Relaxed structures: R3m BaTiO3(11-20) on F-43m GaP(110)

1 cell of BaTiO3(11-20) on 1 of GaP(110), with [1-10-1] along [1-10]; the film is strained by −3.9% and −4.2% in the plane and +2.5% along its normal. The learned potential PET-MAD placed the film on the substrate, for up to three pairs of terminations. DFT then relaxed up to 6 Å on each side of the interface, with the rest of the substrate held and the rest of the film rigid, and the same atoms of each slab alone.

The interface (7 Ba, 10 Ga, 21 O, 10 P and 7 Ti atoms), relaxed in r2SCAN+rVV10:
55
Lattice="3.8427 0 0 0 5.4344 0 0 0 53.76" pbc="T T F"
P 3.837 1.202 7.34
Ga 1.916 2.338 7.94
Ga 3.842 0.001 9.39
P 1.919 4.078 9.476
P 3.842 1.336 11.367
Ga 1.922 2.704 11.404
Ga 0 0 13.303
P 1.921 4.076 13.303
P 0 1.359 15.224
Ga 1.921 2.717 15.224
Ga 0 0 17.146
P 1.921 4.076 17.146
P 0 1.359 19.067
Ga 1.921 2.717 19.067
P 1.92 4.073 20.981
Ga 3.841 5.432 20.996
P 3.841 1.37 22.914
Ga 1.92 2.731 22.92
Ga 0.001 5.309 24.722
P 1.922 3.979 24.879
O 0.005 0.764 26.483
Ba 1.927 2.263 27.541
O 1.928 4.901 27.96
Ti 0.006 5.129 27.987
O 0.007 3.551 29.224
O 0.007 0.922 29.284
O 1.929 2.268 30.735
Ti 0.003 2.387 30.715
Ba 1.926 5.031 30.749
O 0.008 3.647 32.123
O 0.008 0.921 32.19
Ba 1.923 2.33 33.615
O 1.935 4.988 33.617
Ti 3.835 5.11 33.613
O 0.006 0.901 35.046
O 0.007 3.62 35.085
O 1.935 2.271 36.514
Ti 3.835 2.392 36.51
Ba 1.923 5.048 36.512
O 0.006 3.618 37.944
O 0.007 0.903 37.982
Ba 1.923 2.33 39.41
O 1.935 4.988 39.412
Ti 3.835 5.11 39.407
O 0.006 0.901 40.841
O 0.007 3.62 40.88
O 1.928 2.258 42.31
Ti 0.002 2.401 42.322
Ba 1.925 5.033 42.271
O 0.006 0.91 43.724
O 0.005 3.574 43.769
Ti 0.005 5.211 45.122
O 1.928 4.848 45.253
Ba 1.927 2.296 45.371
O 0.006 0.957 46.421

The strained slab of R3m BaTiO3(11-20) alone (7 Ba, 21 O and 7 Ti atoms), relaxed in r2SCAN+rVV10:
35
Lattice="3.8427 0 0 0 5.4344 0 0 0 33.6" pbc="T T F"
O 0.007 0.973 6.901
Ba 1.928 2.304 7.955
O 1.928 4.859 8.065
Ti 0.007 5.219 8.186
O 0.007 3.58 9.536
O 0.007 0.913 9.597
O 1.929 2.27 11.003
Ti 0.004 2.405 10.995
Ba 1.927 5.037 11.027
O 0.008 3.647 12.415
O 0.008 0.922 12.486
Ba 1.923 2.333 13.9
O 1.935 4.99 13.903
Ti 3.835 5.112 13.898
O 0.006 0.903 15.332
O 0.007 3.622 15.371
O 1.935 2.273 16.8
Ti 3.835 2.395 16.796
Ba 1.923 5.05 16.798
O 0.006 3.62 18.229
O 0.007 0.905 18.268
Ba 1.923 2.333 19.695
O 1.935 4.99 19.698
Ti 3.835 5.112 19.693
O 0.006 0.903 21.127
O 0.007 3.622 21.166
O 1.928 2.26 22.596
Ti 0.002 2.403 22.608
Ba 1.925 5.035 22.556
O 0.006 0.912 24.009
O 0.005 3.577 24.055
Ti 0.005 5.214 25.408
O 1.928 4.851 25.539
Ba 1.927 2.298 25.657
O 0.006 0.96 26.707
